Relaxed point defects in BaMg4Ga2 (Cmmm)

Each is one defect in a periodic cell, named by the atoms that it adds and removes. Nearby atoms may have rearranged, and its site needn't be the most stable one. Unless it was free, the lattice is the bulk crystal's, which may come from another functional.

One interstitial N atom (Ba8Ga16Mg32N), relaxed in r2SCAN with the lattice free:
57
Lattice="0 0 9.4256 9.3987 0 -14.1384 -18.7973 15.7473 42.4153" pbc="T T T"
Ga 7.064 1.281 -7.065
Ba 4.714 0.017 -4.704
Ga 2.365 1.334 -2.348
Ga 7.064 1.281 -2.343
Mg 4.73 2.871 -2.345
Ba 0.016 0.017 0.009
Ba 4.718 0.012 0.009
Mg 2.359 2.874 0.009
Ga 2.365 1.334 2.365
Mg 4.73 2.871 2.362
Mg 2.365 4.999 2.365
Ba 0.012 0.012 4.721
Mg 2.371 2.874 4.721
Mg -0.001 5.006 4.721
Mg 0 2.871 7.075
Mg 2.365 4.999 7.078
Ga 0.024 6.552 7.068
Mg -2.334 2.864 9.434
Mg 0 5.014 9.434
Mg 0 2.871 11.794
Mg -2.334 5.035 11.798
Ga 0.024 6.552 11.8
Mg -2.334 2.855 14.147
Mg -4.667 5.006 14.147
Ba -2.334 7.933 14.147
Mg -2.334 5.035 16.496
Ga -4.692 6.552 16.494
Ga -4.721 9.152 16.464
Mg -4.669 5.014 18.86
Ba -7.003 7.866 18.86
Ba -2.334 7.928 18.86
Mg -4.459 10.695 18.86
Ga -4.692 6.552 21.226
Mg -7.034 10.729 21.216
Ga -4.721 9.152 21.255
Ba -7.064 7.866 23.573
Mg -4.714 10.724 23.573
Mg -7.102 12.879 23.573
Mg -7.034 10.729 25.929
Ga -9.346 9.152 25.968
Mg -9.345 12.917 26.004
Mg -9.354 10.724 28.285
Mg -6.965 12.879 28.285
Ga -9.346 9.152 30.603
Mg -9.345 12.917 30.567
Ga -11.733 14.409 30.617
Mg -11.733 10.706 30.878
Mg -9.608 10.695 32.998
N -11.733 10.874 32.998
Mg -11.733 12.929 32.998
Mg -11.733 10.706 35.119
Mg -14.121 12.917 35.43
Ga -11.733 14.409 35.379
Mg -11.733 12.833 37.711
Mg -14.121 12.917 39.992
Ga -16.432 14.457 40.067
Ga -16.432 14.457 44.78
